Crystal record: CuAl3P2Te2 (P-4m2)

CuAl3P2Te2 was built from CuAl3P2Se2 (P-4m2; itself a constructed crystal) by replacing Se by Te.

The geometry is from HSE06 (our DFT code, 420 eV cutoff) under symmetry constraints. Values from r2SCAN (our DFT code), PBEsol+U+SOC (our DFT code; an effective U of 7 eV on Cu d (orthogonalised atomic orbitals)) and the machine-learned potential MACE-MPA-0 follow a separate relaxation.

Computing times, on virtual CPUs of a shared AMD EPYC server
Method | k-points | One run
HSE06 (our DFT code) | 7×7×2 | 80 s on 2 CPUs
r2SCAN (our DFT code) | 7×7×2 | 41 s on 1 CPU
PBEsol+U+SOC (our DFT code) | 7×7×2 | 74 s on 1 CPU
MS2 (GPAW) | 7×7×2 | not given
SCAN+rVV10 (VASP) | 7×7×2 | not given
MACE-MPA-0 | n/a | under 1 s on 1 CPU
One run is the wall time to compute the 8-atom cell from scratch, at fixed geometry with those k-points, plus any analysis of its bands, orbitals and charges, which differs between methods.

The formation energy's elemental references include orthorhombic P.

The crystal is tetragonal (P-4m2). Its primitive cell in POSCAR format:
CuAl3P2Te2
1.0
4.0375 0 0
0 4.0375 0
0 0 11.6802
Al P Cu Te
3 2 1 2
Direct
0 0 0.5
0.5 0.5 0.2756
0.5 0.5 0.7244
0 0.5 0.3877
0.5 0 0.6123
0 0 0
0 0.5 0.8651
0.5 0 0.1349

Cu has 4 Te at 2.56 Å.

Property | HSE06 | r2SCAN | PBEsol+U+SOC | MACE-MPA-0
Band gap (eV) | 1.35 | 0.84 | 0.69 | n/a
Formation energy (eV/atom) | −0.584 | −0.549 | n/a | −0.454
Volume per atom (Å³) | 23.80 | 23.73 | 23.58 | 24.18
Bulk modulus (GPa) | 70 | 72 | 70 | 67
Harmonic-mean electron mass (m_e) | n/a | 0.405 | 0.404 | n/a
Harmonic-mean hole mass (m_e) | n/a | n/a | 0.29 | n/a
Shear modulus (GPa) | 35 | 36 | 32 | 28
Debye temperature from elasticity (K) | 340 | 346 | 326 | 306
Highest TO phonon at Γ (cm⁻¹) | n/a | n/a | 416 | 378

The hybrid ωB97X in the program VASP has no result, as it failed a test of convergence.

At 0 K, PBEsol in the program VASP finds no imaginary vibration at the zone centre.